Relaxed structures: Be3Zr on amorphous HfO2

The learned potential PET-MAD made the oxide and the electrode by melting and quenching. DFT then relaxed the atoms toward forces of 0.1 eV/Å.

A periodic stack of oxide and electrode (Be77Hf42O84Zr25), relaxed in r2SCAN:
228
Lattice="10.5 0 0 0 10.5 0 0 0 26.2635" pbc="T T T"
Hf 3.621 9.545 0.107
O 2.729 0.821 0.206
Hf 1.883 4.826 0.289
Hf 0.694 0.722 0.366
Hf 10.376 8.152 0.468
O 9.424 1.949 0.649
O 7.68 5.136 0.677
Hf 7.499 1.053 0.789
O 1.151 6.659 0.812
O 5.586 1.9 1.013
O 10.396 4.364 1.204
O 1.485 9.375 1.271
O 9.268 9.801 1.408
O 6.844 7.315 1.767
O 5.441 4.447 1.916
O 6.708 10.053 1.926
O 4.03 9.019 2.029
O 1.054 1.881 2.054
O 2.255 4.92 2.236
O 9.611 7.262 2.205
Hf 9.745 2.855 2.544
O 7.604 2.482 2.581
Hf 7.13 5.406 2.637
Hf 8.157 8.62 2.771
Hf 5.293 2.645 2.907
Hf 0.545 5.714 2.876
O 3.833 1.065 2.971
Hf 2.29 9.039 3.156
O 8.969 4.691 3.317
Hf 5.261 10.017 3.403
Hf 2.15 2.04 3.77
O 1.389 7.43 3.83
O 1.386 0.091 3.948
O 0.758 3.622 3.936
O 9.425 1.568 4.1
O 7.596 6.738 4.125
O 6.01 1.246 4.25
O 3.86 3.213 4.299
O 6.911 9.246 4.309
O 6.592 4.095 4.415
O 3.869 8.967 4.579
O 9.52 9.006 4.694
Hf 7.617 2.247 4.903
O 10.472 5.686 5.142
Hf 10.324 0.307 5.429
Hf 8.417 5.451 5.398
O 4.776 5.97 5.385
O 1.314 1.845 5.756
Hf 0.387 7.595 5.822
Hf 4.697 4.086 5.936
O 8.943 3.515 6.009
O 8.25 0.566 6.132
Hf 4.143 7.606 6.128
Hf 7.797 8.961 6.141
Hf 0.681 3.869 6.191
O 1.2 9.553 6.339
O 2.629 4.197 6.453
O 8.786 7.19 6.459
O 6.31 2.722 6.566
O 2.222 7.22 6.565
O 5.905 8.474 6.566
Zr 2.159 0.708 7.576
Be 8.553 0.571 7.695
Be 0.401 9.329 7.689
Zr 5.398 1.719 8.131
Zr 8.314 3.396 8.144
Be 5.769 8.858 8.059
Zr 2.847 3.804 8.548
Zr 9.105 6.983 8.56
Be 0.23 2.799 8.694
Zr 2.083 7.334 8.688
Be 4.638 6.104 8.843
Be 3.982 9.795 8.771
Be 7.674 9.448 9.015
Be 0.421 5.06 9.059
Be 6.935 5.329 9.369
Be 7.474 1.129 9.537
Be 5.238 3.999 9.581
Be 6.582 7.391 9.552
Be 1.696 1.948 9.729
Zr 10.113 10.408 9.715
Be 2.195 9.768 9.796
Be 3.53 1.02 9.862
Be 4.564 8.094 9.915
Be 5.81 9.933 9.906
Be 9.071 4.776 10.267
Be 9.093 2.223 10.515
Be 2.325 5.439 10.548
Be 5.551 1.369 10.746
Be 8.456 8.424 10.671
Be 7.762 6.389 11.108
Be 1.871 0.752 11.255
Zr 0.074 6.836 11.346
Zr 7.03 3.499 11.447
Be 6.379 8.343 11.378
Zr 0.572 3.477 11.452
Zr 4.936 6.02 11.543
Be 2.681 7.499 11.495
Zr 3.601 2.983 11.664
Be 1.325 9.312 11.655
Zr 7.686 0.153 11.951
Zr 4.119 9.768 11.975
Be 10.294 0.962 12.075
Be 9.024 5.004 12.56
Be 2.257 5.535 12.679
Be 8.147 7.908 12.675
Be 5.489 1.538 12.758
Be 10.037 9.313 12.789
Be 8.972 2.629 13.025
Be 7.078 5.915 13.247
Be 5.833 8.08 13.379
Be 5.362 3.731 13.469
Be 1.53 8.245 13.451
Be 3.559 7.245 13.695
Zr 1.866 0.692 13.763
Be 6.061 10.179 13.913
Be 7.082 2.138 14.012
Be 9.438 0.769 14.071
Be 3.768 5.083 14.146
Be 2.863 3.162 14.214
Be 7.981 4.208 14.233
Be 8.467 9.297 14.238
Be 5.386 6.469 14.642
Zr 9.752 6.869 14.611
Zr 0.357 3.835 14.807
Be 1.873 6.143 14.763
Be 0.059 9.553 15.115
Zr 4.595 1.47 15.248
Be 7.077 7.987 15.239
Be 7.337 5.88 15.374
Be 8.643 2.55 15.522
Zr 4.513 9.001 15.616
Be 1.868 8.094 15.652
Be 0.153 1.204 15.779
Zr 5.661 4.108 16.028
Zr 7.383 0.345 16.083
Be 2.071 2.069 16.134
Be 2.831 4.381 16.061
Be 3.665 6.452 16.058
Be 2.079 10.183 16.161
Be 8.92 8.684 16.252
Be 8.593 4.513 16.375
Be 5.782 6.671 16.776
Be 8.029 6.893 17.001
Be 9.679 10.498 17.178
Zr 0.776 6.044 17.321
Be 6.738 8.576 17.283
Be 0.46 8.769 17.29
Be 7.369 2.793 17.434
Be 3.623 2.857 17.452
Be 1.623 3.689 17.59
Be 1.281 0.698 17.744
Be 3.468 0.714 17.68
Be 5.469 1.798 17.826
Be 5.439 10.224 17.767
Zr 9.809 2.56 17.941
Be 6.892 5.056 18.075
Be 8.688 8.851 18.289
Zr 3.066 8.402 18.351
Zr 3.661 5.269 18.578
Be 7.451 0.954 18.654
Be 2.027 2.234 18.956
Be 10.425 10.407 18.981
O 10.325 5.957 19.163
O 4.651 7.011 19.63
O 7.025 5.256 19.651
Hf 6.787 7.366 19.675
O 8.693 8.355 19.811
O 9.44 3.325 19.953
Hf 7.374 3.268 20.103
O 7.541 0.992 20.222
O 3.954 9.535 20.177
Hf 0.651 4.406 20.301
Hf 0.107 7.651 20.261
O 10.471 10.175 20.434
O 2.839 4.787 20.524
O 2.004 8.367 20.456
Hf 2.126 0.105 20.599
Hf 5.467 0.413 20.621
O 1.752 2.307 20.55
O 5.424 2.684 20.592
O 6.499 9.069 20.855
Hf 3.552 3.024 21.341
Hf 3.823 7.727 21.347
Hf 8.528 10.003 21.41
O 0.502 6.118 21.53
O 3.725 1.014 21.555
O 7.837 6.562 21.885
O 10.078 8.493 22.206
O 7.228 3.601 22.331
O 0.482 3.843 22.342
O 9.081 1.132 22.462
O 4.806 6.085 22.474
O 1.424 0.139 22.649
O 6.322 0.611 22.591
O 2.461 7.227 22.831
O 4.526 8.715 22.937
Hf 6.67 5.431 22.98
Hf 0.299 2.018 23.12
O 2.808 3.063 23.185
O 8.015 9.292 23.224
Hf 1.269 5.501 23.385
Hf 8.775 7.468 23.516
Hf 1.203 8.861 23.625
Hf 7.363 2.03 23.73
O 6.618 7.447 23.997
Hf 6.088 9.573 23.968
O 9.256 2.737 24.233
O 0.209 7.078 24.223
Hf 4.147 7.034 24.291
O 5.325 2.71 24.358
O 8.209 5.486 24.417
O 4.478 0.155 24.845
Hf 3.411 1.936 24.799
O 1.166 1.796 24.926
O 2.767 5.691 24.864
O 0.483 4.558 25.009
O 2.673 8.437 25.044
O 5.514 5.527 25.149
O 7.213 0.395 25.181
O 0.255 9.656 25.224
O 7.376 2.921 25.719
Hf 9.135 4.085 25.735
O 8.628 7.807 25.679
O 5.209 8.246 25.754
Hf 6.912 6.875 26.029
O 3.485 3.452 26.162
Hf 5.555 3.728 26.167

A periodic stack of oxide and electrode (Be77Hf42O84Zr25), relaxed in r2SCAN:
228
Lattice="10.5 0 0 0 10.5 0 0 0 26.5931" pbc="T T T"
O 9.772 0.21 0.114
O 6.889 0.974 0.061
Hf 8.284 5.536 0.082
O 4.105 3.616 0.188
Hf 2.975 1.885 0.282
O 1.456 5.945 0.304
Hf 6.228 2.945 0.712
Hf 5.438 10.266 0.794
Hf 5.67 6.917 0.937
O 4.225 8.614 0.925
O 8.17 3.653 0.966
O 1.46 8.439 1.132
O 6.899 8.83 1.146
O 3.763 6.224 1.245
O 9.456 8.293 1.345
O 9.763 5.539 1.446
O 2.113 0.487 1.521
O 4.73 1.603 1.601
Hf 0.016 3.644 1.72
O 2.078 3.054 1.81
Hf 0.154 10.029 1.815
O 7.409 6.264 1.856
Hf 0.588 6.904 2.247
O 10.324 1.673 2.332
O 5.526 4.308 2.276
Hf 3.489 4.577 2.36
O 6.996 2.35 2.823
O 5.537 10.096 2.842
Hf 7.922 8.164 2.884
O 8.757 10.164 2.851
O 5.586 7.479 3.047
O 1.119 4.99 3.059
Hf 7.298 4.549 3.252
Hf 3.93 8.767 3.279
Hf 2.071 1.432 3.388
O 9.177 3.644 3.633
O 2.216 7.615 3.575
Hf 5.322 1.411 3.74
Hf 8.705 1.448 3.706
O 3.68 2.869 3.792
O 9.817 7.536 3.789
O 0.909 10.197 3.821
O 3.572 0.221 4.149
O 3.896 5.575 4.087
O 7.707 6.272 4.255
O 0.977 2.336 4.699
O 6.987 0.908 4.81
O 7.455 8.638 4.811
O 6.11 4.469 4.973
Hf 0.219 4.078 5.071
Hf 5.82 6.702 5.113
O 4.26 8.158 5.155
O 9.416 0.708 5.512
Hf 2.681 6.843 5.524
Hf 4.101 3.997 5.563
O 2.024 4.872 5.599
Hf 8.976 7.183 5.728
O 4.972 2.055 5.83
Hf 0.516 9.78 5.823
O 9.514 5.322 6.142
O 0.871 7.708 6.181
Hf 7.531 10.132 6.263
O 4.412 5.928 6.476
O 2.247 10.401 6.555
O 7.085 7.013 6.686
O 9.232 9.001 6.724
Hf 4.144 0.486 6.87
Be 9.498 1.608 6.857
O 5.697 9.722 7.04
Be 1.89 4.596 7.154
Be 0.715 2.854 7.487
Zr 6.188 2.904 7.59
Be 3.085 3.04 7.975
Zr 9.281 4.31 8.035
Be 7.045 6.737 8.174
Be 7.857 1.156 8.422
Zr 1.681 0.799 8.495
Zr 1.058 6.897 8.454
Zr 3.941 5.488 8.553
Be 9.798 1.572 8.937
Zr 9.47 9.404 8.872
Be 1.344 4.221 9.076
Be 4.194 1.697 9.245
Be 7.049 4.875 9.185
Zr 6.175 9.694 9.165
Be 3.613 8.098 9.474
Be 1.591 9.045 9.734
Be 7.839 2.868 9.827
Be 8.701 6.688 9.77
Be 3.628 10.184 9.82
Be 6.149 1.653 9.921
Be 2.968 3.34 10.118
Be 5.499 3.728 10.095
Be 10.331 5.291 10.228
Be 8.275 0.72 10.459
Be 0.524 0.235 10.734
Zr 5.955 6.715 10.728
Be 8.348 4.674 10.922
Be 2.633 1.414 10.99
Be 1.77 5.093 10.979
Be 2.997 6.886 11.096
Be 8.232 8.505 11.055
Zr 10.393 2.757 11.169
Be 4.773 8.861 11.272
Be 4.84 0.431 11.406
Be 4.492 2.567 11.462
Be 4.045 4.839 11.527
Zr 0.216 7.622 11.503
Be 6.742 9.629 12.001
Be 6.345 4.445 12.118
Zr 2.483 9.512 12.107
Be 2.507 3.255 12.241
Be 8.338 6.486 12.177
Zr 6.888 1.868 12.345
Be 10.124 5.163 12.444
Zr 9.499 0.028 12.786
Be 1.434 1.305 12.85
Be 4.148 7.521 12.824
Be 3.591 1.399 12.902
Be 8.357 3.949 13.012
Be 6.257 7.593 13.126
Be 8.223 8.308 13.314
Be 4.365 3.593 13.383
Be 5.122 5.655 13.403
Be 4.893 9.595 13.451
Be 0.675 3.23 13.621
Zr 2.192 5.684 13.651
Be 9.934 6.869 13.902
Be 7.269 10.271 14.043
Be 6.37 3.749 14.193
Be 1.066 9.547 14.311
Be 2.691 2.817 14.504
Be 9.792 4.546 14.492
Be 3.081 8.489 14.462
Be 2.967 0.169 14.574
Zr 7.556 5.948 14.844
Zr 5.285 1.499 14.89
Be 5.01 7.164 14.908
Be 6.615 8.541 14.96
Be 1.226 7.601 15.209
Zr 8.393 2.056 15.267
Zr 0.662 1.265 15.442
Be 0.984 3.984 15.708
Be 10.305 6.036 15.815
Zr 9.25 9.074 15.839
Be 4.628 9.2 15.778
Zr 4.331 4.633 15.922
Be 3.308 7.25 16.117
Be 6.631 10.187 16.172
Be 3.129 1.592 16.28
Be 6.617 3.529 16.444
Be 1.861 5.838 16.45
Be 8.977 4.418 16.669
Zr 2.053 9.556 16.846
Be 0.473 7.449 17.141
Be 4.64 0.299 17.18
Be 6.51 1.518 17.239
Be 8.737 6.643 17.217
Be 2.221 3.28 17.306
Be 0.045 2.847 17.413
Be 6.998 5.422 17.351
Be 4.657 2.46 17.481
Zr 6.527 7.993 17.616
Be 9.968 0.655 17.674
Be 7.911 0.077 17.836
Be 2.999 1.28 18.331
Zr 0.366 5.145 18.445
Zr 8.35 2.677 18.736
Be 5.772 0.423 18.996
Zr 9.405 8.669 18.994
O 2.335 1.029 19.713
Hf 0.774 2.378 19.867
O 7.306 3.973 19.902
Hf 7.891 5.995 19.936
O 10.006 6.762 19.898
O 7.392 8.102 19.856
O 5.344 10.393 20.414
O 1.21 4.285 20.485
O 9.468 2.129 20.743
O 4.162 2.988 20.968
O 6.21 5.959 21.059
Hf 3.736 0.971 21.181
Hf 5.842 4.078 21.344
Hf 0.529 6 21.528
Hf 6.762 9.217 21.485
O 8.805 9.955 21.534
O 8.988 5.556 21.839
O 2.6 6.127 21.865
O 2.766 9.749 22.118
O 2.13 2 22.299
Hf 8.531 1.413 22.364
O 7.269 3.126 22.445
Hf 2.684 3.955 22.436
O 0.66 7.852 22.442
O 6.716 0.485 22.571
O 5.016 8.162 22.723
Hf 2.907 7.853 22.931
O 4.602 4.493 22.979
O 7.742 8.16 22.984
O 0.721 4.678 23.102
Hf 9.728 9.017 23.204
O 4.353 1.05 23.257
Hf 8.495 4.531 23.408
O 0.357 0.197 23.614
O 9.393 2.698 23.777
Hf 2.555 0.335 23.898
O 6.799 5.46 24.002
Hf 6.272 7.465 24.194
O 8.426 0.372 24.44
Hf 6.018 0.87 24.497
O 2.111 6.651 24.547
O 2.773 3.954 24.564
O 2.768 9.007 24.716
Hf 4.849 4.55 24.993
O 9.47 5.304 25.042
O 9.595 8.402 25.037
O 6.027 2.842 25.121
Hf 1.065 4.979 25.13
Hf 10.181 1.457 25.176
O 6.266 9.406 25.201
O 1.705 1.378 25.403
O 4.671 6.719 25.406
O 4.256 0.66 25.802
O 7.377 7.251 25.968
Hf 8.284 9.305 26.168
O 0.254 3.272 26.305
Hf 2.711 7.51 26.356
O 6.244 5.001 26.549

A periodic stack of oxide and electrode (Be77Hf42O84Zr25), relaxed in r2SCAN:
228
Lattice="10.5 0 0 0 10.5 0 0 0 26.9179" pbc="T T T"
O 9.727 0.804 0.038
O 1.002 9.486 0.012
Hf 1.266 0.963 0.411
O 9.625 7.697 0.419
O 3.247 7.843 0.445
Hf 5.2 5.922 0.469
O 7.705 9.55 0.453
Hf 8.246 3.961 0.846
O 7.404 5.816 0.873
Hf 4.167 3.087 1.042
Hf 1.188 7.677 1.004
O 5.699 1.533 1.096
Hf 7.761 7.815 1.363
O 2.091 3.423 1.5
O 5.728 7.676 1.542
O 2.735 0.061 1.712
Hf 4.253 9.231 1.729
O 9.931 3.576 2.142
O 4.689 4.916 2.119
O 0.5 1.006 2.261
O 0.659 6.132 2.342
O 7.669 2.836 2.473
O 0.375 8.564 2.738
Hf 6.249 1.539 3.092
O 4.489 2.645 3.092
Hf 1.114 4.27 3.179
O 5.214 10.213 3.22
Hf 9.521 1.901 3.349
O 8.18 8.235 3.258
O 3.016 8.422 3.264
O 8.02 0.497 3.392
Hf 1.457 10.126 3.392
O 8.086 5.861 3.866
Hf 10.02 6.991 3.894
Hf 4.589 4.438 4.092
O 2.704 5.247 4.073
O 1.167 2.618 4.332
O 5.005 6.497 4.412
O 10.315 0.101 4.577
O 10.281 5.066 4.614
O 2.774 0.347 4.758
Hf 6.828 7.166 4.75
Hf 3.052 7.128 4.87
O 6.322 4.017 5.024
Hf 8.468 9.861 5.025
O 6.099 1.318 5.168
O 9.008 2.584 5.178
O 1.053 7.43 5.192
O 6.505 9.069 5.342
Hf 4.748 10.22 5.255
Hf 8.422 4.5 5.405
O 8.946 7.939 5.604
O 3.751 3.333 5.781
Hf 2.234 1.937 5.939
O 3.824 8.604 6.065
O 7.295 6.221 6.459
O 4.177 1.034 6.725
Hf 5.628 2.709 6.696
Be 1.106 7.07 6.726
O 8.568 0.067 6.904
Be 8.553 7.109 6.911
O 0.549 2.321 7.095
O 7.619 3.381 7.109
Be 3.439 4.09 7.237
Hf 9.064 1.975 7.4
Be 2.84 6.018 7.528
Be 3.199 8.324 7.48
Be 4.908 5.385 7.947
Be 10.273 8.434 7.937
Be 9.998 6.19 8.06
Be 1.114 1.444 8.379
Zr 7.611 5.024 8.524
Be 8.64 10.066 8.476
Be 1.483 9.798 8.609
Zr 3.726 0.693 8.714
Zr 0.815 4.06 8.666
Be 4.066 6.949 8.991
Be 3.155 3.079 9.206
Be 5.191 3.633 9.226
Be 8.824 7.653 9.244
Zr 1.482 7.277 9.293
Be 3.249 5.155 9.421
Zr 6.083 8.363 9.512
Be 3.438 8.865 9.632
Zr 6.579 1.3 9.696
Be 10.291 9.289 9.852
Be 5.518 5.747 9.957
Be 9.759 5.709 10.101
Be 1.663 2.088 10.285
Be 8.979 3.751 10.315
Zr 9.667 1.288 10.454
Be 8.229 9.309 10.634
Be 2.304 3.996 10.987
Be 4.674 9.93 10.957
Be 10.029 7.558 11.103
Be 4.306 4.447 11.173
Be 0.289 3.65 11.297
Zr 4.075 1.856 11.573
Be 0.942 5.683 11.592
Zr 7.553 6.765 11.612
Zr 4.003 7.214 11.628
Zr 1.83 10.132 11.551
Zr 6.779 3.815 11.7
Be 1.508 7.651 11.878
Be 9.43 5.014 12.108
Be 9.795 9.534 12.056
Zr 6.983 0.718 12.242
Be 5.925 8.719 12.332
Be 1.435 2.265 12.399
Be 9.157 2.941 12.596
Be 3.069 3.833 13.037
Be 4.19 9.808 12.996
Be 4.84 5.177 13.188
Be 10.139 1.067 13.279
Be 2.419 5.991 13.445
Be 2.251 8.39 13.648
Zr 10.267 7.16 13.733
Be 5.151 2.891 13.775
Be 8.403 4.8 13.822
Be 6.158 6.96 13.888
Zr 7.887 9.308 13.908
Be 0.332 9.691 14.011
Be 5.492 0.472 14.41
Zr 2.884 1.2 14.396
Zr 0.554 4.19 14.415
Be 6.421 4.58 14.524
Zr 7.664 2.257 14.919
Be 8.05 6.75 15.177
Zr 4.245 8.364 15.274
Be 1.828 6.654 15.398
Zr 3.753 4.47 15.594
Be 1.444 8.848 15.623
Be 5.015 2.212 15.859
Be 5.987 6.114 15.86
Be 8.287 4.72 16.031
Be 6.679 8.161 16.008
Zr 0.576 0.878 16.122
Be 9.686 3.052 16.288
Be 10.072 6.225 16.274
Zr 9.223 8.899 16.347
Be 6.733 10.379 16.27
Be 4.608 0.251 16.383
Be 6.212 4.105 16.811
Be 3.137 1.742 16.927
Be 1.381 3.239 17.057
Be 2.847 9.843 17.088
Be 8.433 1.147 17.247
Be 1.628 5.447 17.199
Be 2.171 7.7 17.326
Be 10.116 4.559 17.643
Be 5.479 9.25 17.646
Be 8.082 3.295 17.714
Be 0.814 9.27 17.805
Zr 4.477 6.474 17.932
Zr 7.552 6.724 17.934
Be 10.051 2.315 18.168
Zr 5.769 1.699 18.275
Be 0.407 6.923 18.422
Be 7.525 9.897 18.421
Be 9.841 0.16 18.456
Be 1.506 0.798 18.476
Be 9.336 8.69 18.946
Be 8.296 1.493 19.44
Be 6.069 8.246 19.564
O 1.997 0.502 19.878
Hf 2.102 5.118 19.894
O 4.053 5.603 19.852
O 0.826 6.703 20.009
O 4.773 1.911 20.13
O 9.531 8.354 20.431
Hf 1.164 9.143 20.487
O 1.99 3.251 20.742
Hf 5.857 5.828 20.873
O 8.386 1.595 21.035
O 5.478 8.097 20.974
Hf 3.022 1.541 21.164
O 6.628 3.972 21.261
O 10.126 4.694 21.434
Hf 8.67 10.005 21.388
Hf 6.402 1.903 21.513
Hf 9.882 6.779 21.703
O 7.761 6.172 21.768
O 2.877 9.724 21.804
O 6.654 10.383 21.831
O 0.143 10.245 21.913
O 2.427 5.351 22.132
O 0.958 7.888 22.213
Hf 4.901 9.505 22.27
O 4.585 1.151 22.577
Hf 8.352 4.251 22.58
Hf 1.113 3.803 22.681
O 8.38 8.411 22.715
O 5.175 6.189 22.758
O 2.166 2.061 23.026
O 7.27 2.6 23.337
O 9.868 3.114 23.532
O 9.651 5.882 23.575
Hf 1.3 9.311 23.621
Hf 7.047 7.202 23.654
Hf 3.5 5.688 23.82
O 5.556 8.707 23.954
O 4.408 3.716 24.17
O 7.285 5.082 24.191
O 2.771 7.572 24.188
Hf 3.584 1.692 24.501
O 1.836 4.51 24.485
O 0.154 0.216 24.585
O 3.079 10.163 24.568
O 0.078 8.185 24.794
Hf 6.259 3.474 24.897
O 8.097 0.214 25.045
O 5.503 1.518 25.107
Hf 9.496 1.823 25.087
O 8 7.533 25.384
Hf 9.728 6.425 25.488
O 4.986 6.631 25.46
Hf 4.049 8.468 25.46
O 0.709 2.51 26.009
Hf 9.481 9.482 26.02
O 7.833 2.579 26.216
Hf 6.624 0.545 26.465
O 3.139 1.954 26.481
Hf 1.522 4.303 26.52
O 9.688 4.619 26.48
O 1.108 6.287 26.462
O 5.031 9.749 26.744
O 3.489 4.785 26.765
O 5.891 4.001 26.889

A periodic stack of oxide and electrode (Be77Hf42O84Zr25), relaxed in r2SCAN:
228
Lattice="10.5 0 0 0 10.5 0 0 0 26.2582" pbc="T T T"
Hf 8.384 4.407 0.095
Hf 8.328 9.287 0.277
O 1.977 0.174 0.437
Hf 5.864 1.73 0.447
Hf 5.652 6.465 0.387
O 9.873 7.95 0.481
O 1.79 5.508 0.725
O 1.807 7.952 1.048
O 6.791 8.152 1.049
O 4.472 10.348 1.084
O 1.865 2.769 1.158
O 7.018 0.194 1.304
O 4.267 5.09 1.411
O 7.145 5.456 1.375
O 4.291 7.757 1.522
O 7.349 2.663 1.601
O 9.644 4.536 1.702
O 10.15 1.75 1.821
O 4.5 2.235 2.137
O 9.208 9.824 2.107
Hf 2.875 0.803 2.238
Hf 2.84 6.494 2.197
Hf 0.121 8.381 2.45
Hf 5.833 9.325 2.568
Hf 8.323 1.16 2.667
Hf 0.547 3.33 2.823
O 1.506 9.859 2.956
O 2.216 4.553 3.117
Hf 8.059 5.076 3.156
O 9.187 6.824 3.232
Hf 4.302 3.918 3.251
O 1.413 7.061 3.517
O 1.686 1.736 3.689
O 6.059 4.691 3.692
O 6.166 7.762 3.743
O 4.118 10.112 3.71
O 6.991 0.072 3.841
O 9.022 3.379 3.827
O 3.822 6.052 4.132
O 10.177 8.921 4.466
O 9.317 0.971 4.609
Hf 0.759 0.097 4.732
O 0.747 3.852 5.038
Hf 1.786 5.623 4.952
O 3.839 3.213 5.053
Hf 5.648 6.377 5.057
O 7.727 5.843 5.171
Hf 9.127 7.363 5.193
Hf 4.015 9.795 5.718
Hf 9.469 2.845 5.825
Hf 7.738 0.271 5.89
O 7.352 2.511 6.019
O 0.145 6.326 6.012
O 2.001 9.6 6.048
O 4.778 7.956 6.143
O 7.988 8.764 6.091
O 5.74 0.304 6.233
O 0.661 1.58 6.293
O 3.461 1.246 6.438
Hf 5.303 2.469 6.503
Hf 2.239 2.947 6.495
O 5.484 4.724 6.499
O 2.625 5.06 6.625
Be 10.151 5.7 7.356
Zr 7.314 4.54 7.61
Be 5.146 8.076 7.697
Be 1.93 9.62 7.673
Be 5.745 0.025 7.893
Be 3.502 0.943 8.011
Zr 4.064 5.11 8.134
Zr 10.356 1.1 8.235
Zr 8.262 8.402 8.16
Be 9.642 3.801 8.343
Be 7.707 0.448 8.831
Be 6.177 6.696 8.899
Be 3.946 9.521 8.861
Be 3.077 2.786 9.097
Be 9.149 5.88 9.101
Be 2.38 7.978 9.194
Be 0.327 8.836 9.17
Be 4.305 7.331 9.53
Zr 5.692 2.27 9.591
Be 0.608 6.474 9.593
Be 8.58 2.326 9.782
Be 6.031 4.91 10.1
Be 9.179 9.937 10.057
Zr 1.941 0.229 10.191
Zr 6.26 9.029 10.156
Zr 0.879 3.692 10.313
Be 8.117 4.323 10.263
Be 7.576 6.567 10.385
Be 3.955 4.183 10.546
Be 2.655 6.117 10.547
Be 9.468 7.78 10.461
Be 1.302 7.978 10.932
Be 10.113 1.321 11
Be 3.658 8.825 10.957
Be 9.492 5.768 11.181
Be 4.692 0.48 11.279
Be 3.286 2.302 11.465
Be 10.433 9.448 11.7
Zr 7.468 0.637 11.873
Zr 5.051 6.507 12.02
Be 7.53 5.37 12.137
Be 1.136 5.917 12.129
Be 2.834 4.389 12.264
Be 1.208 1.951 12.541
Be 10.393 7.531 12.491
Zr 5.649 3.33 12.572
Be 3.109 0.415 12.671
Zr 8.89 3.124 12.674
Zr 7.916 8.149 12.676
Be 5.063 9.267 12.696
Be 10.028 0.621 12.979
Be 9.507 5.681 13.203
Zr 2.294 8.27 13.211
Be 5.131 0.873 13.387
Be 0.891 4.13 13.478
Be 2.528 5.57 13.944
Be 10.188 9.199 13.954
Be 1.557 0.226 14.195
Be 6.93 1.681 14.374
Be 4.584 5.013 14.446
Be 8.536 0.129 14.473
Zr 3.111 2.623 14.467
Be 3.79 10.218 14.571
Be 9.701 4.437 14.832
Zr 7.386 5.763 14.839
Be 6.337 9.939 14.771
Zr 4.763 7.677 14.941
Zr 0.28 6.826 15.208
Zr 10.493 2.021 15.255
Be 8.309 8.619 15.298
Be 5.099 1.177 15.524
Be 5.673 3.287 15.511
Be 7.98 3.128 15.57
Be 2.346 9.173 15.635
Be 1.347 4.381 15.665
Be 3.024 5.957 15.898
Be 5.407 5.33 16.283
Be 2.31 0.812 16.384
Zr 10.465 9.71 16.596
Be 3.765 4.142 16.654
Be 6.643 8.319 16.658
Zr 7.456 0.701 16.911
Be 8.709 7.442 17.062
Be 2.252 7.624 17.078
Be 4.173 2.136 17.273
Be 1.82 2.975 17.276
Zr 9.538 4.463 17.3
Zr 4.32 9.769 17.383
Be 7.034 6.348 17.587
Be 9.661 1.774 17.698
Be 1.906 5.317 17.718
Be 0.172 7.032 18.007
Zr 4.49 6.628 18.19
Be 1.03 1.006 18.375
Zr 6.388 4.029 18.35
Be 7.141 8.85 18.634
Be 5.727 1.282 18.749
Be 3.603 3.94 18.682
Be 9.406 10.341 18.918
Be 8.613 5.997 19.059
Be 8.213 1.947 19.203
Hf 1.503 9.024 19.295
Be 0.168 3.474 19.351
O 0.29 7.386 19.517
O 3.487 9.691 19.475
O 1.331 0.716 19.998
O 5.123 0.973 20.167
O 3.63 3.525 20.21
O 6.957 8.608 20.179
O 4.639 7.213 20.294
Hf 3.135 1.557 20.356
O 9.601 9.978 20.459
O 6.736 4.042 20.566
O 8.629 6.156 20.602
O 8.377 1.931 20.765
O 0.169 3.2 20.85
Hf 3.528 5.427 20.827
Hf 4.984 9.337 20.833
Hf 6.498 6.274 20.957
Hf 6.391 2.062 21.354
Hf 8.723 3.99 21.41
Hf 0.199 6.764 21.364
O 1.653 8.276 21.426
Hf 10.42 1.124 21.659
O 1.768 5.457 21.715
Hf 8.213 9.273 21.771
O 3.548 0.288 21.944
O 6.399 10.384 22.128
O 2.304 2.535 22.175
O 4.982 5.358 22.181
O 9.94 5.23 22.637
O 6.861 7.776 22.559
O 9.562 7.91 22.616
O 4.38 8.537 22.59
O 7.413 5.3 22.68
O 8.88 0.299 22.879
O 4.961 2.605 22.878
O 7.456 2.896 22.909
O 1.184 0.233 23.014
Hf 1.029 3.898 23.041
Hf 2.44 9.194 23.009
O 9.955 2.571 23.081
Hf 3.389 1.604 23.723
Hf 5.905 4.309 23.798
Hf 8.333 6.687 23.822
Hf 5.852 9.195 23.994
Hf 8.361 1.676 24.362
O 3.772 10.209 24.504
O 1.693 5.125 24.552
O 1.797 2.593 24.727
O 1.948 8.126 24.701
O 7.735 8.477 24.714
O 6.618 0.464 24.976
O 4.52 5.042 25.125
O 6.967 5.736 25.113
O 9.54 5.832 25.266
O 4.925 8.001 25.321
O 6.914 3.094 25.379
O 4.215 2.379 25.538
O 9.446 0.353 25.635
O 9.548 2.915 25.574
Hf 0.837 6.751 25.753
Hf 2.909 4.076 25.939
Hf 0.516 1.573 26.248
Hf 3.316 9.032 26.252
